Relaxed point defects in CuHg2InSe4 (Cm)

Each is one defect in a periodic cell, named by the atoms that it adds and removes. Nearby atoms may have rearranged, and its site needn't be the most stable one. Unless it was free, the lattice is the bulk crystal's, which may come from another functional.

One interstitial Li atom (Cu6Hg12In6LiSe24, charge -1), relaxed in r2SCAN+rVV10:
49
Lattice="4.4582 -6.2945 6.46 4.4582 6.2945 6.46 -11.2025 -6.2945 6.376" pbc="T T T"
Cu -0.02 0.018 0.099
In -1.701 -2.102 3.162
Se -1.557 -4.341 4.588
Se -1.559 0.137 4.591
Se -5.451 -4.224 5.332
Se 2.372 -2.098 5.285
Se 2.355 2.103 5.284
Hg 0.797 -4.135 5.8
Hg 0.794 -0.065 5.8
Cu -3.305 -4.294 6.383
Cu 4.438 2.06 6.545
Se -2.534 -2.11 6.895
Se 4.654 -4.135 7.623
Se 4.657 -0.077 7.616
Se -3.233 -6.311 7.666
Se 4.573 4.187 7.714
Se -7.364 -6.295 8.315
Se 0.495 -4.253 8.416
Se 0.489 0.061 8.415
Hg -8.841 -4.099 9.009
Hg -8.881 -8.387 9.068
Hg -1.126 -2.097 9.07
Hg -1.121 -6.329 9.212
Hg -1.138 2.133 9.21
In -4.306 -2.099 9.265
In 2.852 -4.109 9.45
In 2.851 -0.092 9.439
In -5.079 -6.281 9.528
Se -4.904 -8.396 11.097
Se -5.077 -4.292 11.194
Li -7.171 -2.105 11.197
Se 2.791 -2.096 11.175
Se -5.084 0.097 11.2
Se -1.032 -2.099 11.664
Se 6.82 -0.004 11.743
Se -0.994 -6.266 11.794
Hg -2.613 -4.185 12.088
Hg -2.616 -0.012 12.074
Hg 5.252 -2.095 12.202
Hg -2.481 -8.393 12.303
Cu -6.697 -8.404 12.731
Cu 1.15 -6.223 12.848
Cu 1.024 -2.102 12.902
Se 1.216 -4.193 14.118
Se -2.913 -4.195 14.783
Se 4.919 -2.103 14.876
Se -2.666 -8.393 14.977
Hg -4.387 -6.399 15.468
In -0.623 -4.217 15.988

One interstitial Li atom (Cu12Hg24In12LiSe48, charge +1), relaxed in r2SCAN+rVV10:
97
Lattice="6.7444 0 -12.836 3.3722 12.589 -6.418 15.6607 0 0.0841" pbc="T T T"
Cu 10.144 12.586 -19.208
Se 10.292 10.489 -18.033
Se 13.962 12.547 -17.358
Se 21.769 10.497 -17.304
Hg 20.288 8.405 -16.465
Hg 12.438 10.467 -16.533
Hg 20.277 12.582 -16.463
In 16.272 8.398 -16.206
In 24.075 10.493 -16.146
Se 8.471 4.195 -14.559
Se 16.314 6.301 -14.565
Se 8.479 8.404 -14.573
Se 16.308 10.487 -14.553
Se 12.491 2.109 -13.86
Se 20.312 4.196 -13.878
Se 12.492 6.285 -13.858
Se 20.334 8.396 -13.876
Se 12.543 10.486 -13.936
Se 20.32 12.583 -13.873
Hg 10.975 8.408 -13.651
Hg 18.788 2.087 -13.588
Hg 10.937 4.198 -13.572
Hg 18.79 6.305 -13.591
Hg 18.786 10.483 -13.583
Hg 10.876 12.431 -13.541
Cu 14.632 2.082 -12.77
Cu 6.756 4.198 -12.796
Cu 14.633 6.314 -12.769
Cu 6.772 8.394 -12.792
Cu 14.634 10.484 -12.747
Se 14.764 0.004 -11.571
Se 6.934 2.101 -11.62
Se 14.88 4.198 -11.639
Se 6.936 6.293 -11.62
Se 14.764 8.391 -11.571
Se 6.921 10.491 -11.615
Se 14.777 12.585 -11.587
Se 18.408 2.073 -10.892
Se 18.408 6.325 -10.893
Se 10.591 8.442 -10.942
Se 18.396 10.493 -10.887
Se 10.599 4.195 -10.771
Hg 9.067 1.985 -10.093
Hg 9.076 6.408 -10.101
Hg 9.062 10.516 -10.108
Hg 17.006 4.2 -10.046
Hg 16.907 8.409 -10.047
Hg 16.91 12.583 -10.047
In 13.033 4.198 -9.861
In 12.89 0.006 -9.765
In 12.889 8.387 -9.764
In 12.898 12.582 -9.787
In 20.715 2.094 -9.735
In 20.715 6.297 -9.736
In 20.702 10.49 -9.729
Se 5.075 0.001 -8.163
Se 5.051 4.196 -8.172
Se 5.071 8.39 -8.164
Se 5.106 12.575 -8.155
Se 12.937 2.125 -8.145
Se 12.937 6.266 -8.145
Se 12.937 10.493 -8.135
Li 10.447 4.2 -7.985
Se 9.058 2.067 -7.472
Se 16.932 4.196 -7.458
Se 9.061 6.332 -7.477
Se 16.946 8.399 -7.457
Se 9.171 10.499 -7.514
Se 16.962 12.587 -7.458
Hg 15.415 10.502 -7.163
Hg 7.6 12.578 -7.231
Hg 15.419 2.085 -7.137
Hg 7.492 4.203 -7.139
Hg 15.421 6.307 -7.138
Hg 7.5 8.553 -7.129
Cu 3.383 0.003 -6.361
Cu 3.366 4.196 -6.357
Cu 3.379 8.388 -6.361
Cu 11.211 2.08 -6.341
Cu 11.212 6.313 -6.338
Cu 11.263 10.499 -6.328
Se 3.552 2.099 -5.185
Se 11.408 4.196 -5.16
Se 3.552 6.293 -5.184
Se 11.408 8.399 -5.167
Se 7.186 0.041 -4.459
Se 15.038 2.082 -4.452
Se 7.181 4.197 -4.456
Se 15.037 6.313 -4.452
Se 7.187 8.35 -4.461
Hg 5.653 2.123 -3.612
Hg 13.609 4.198 -3.638
Hg 5.654 6.273 -3.61
In 9.52 4.195 -3.359
In 17.349 2.092 -3.288
In 17.347 6.3 -3.289
Se 9.568 2.089 -1.728
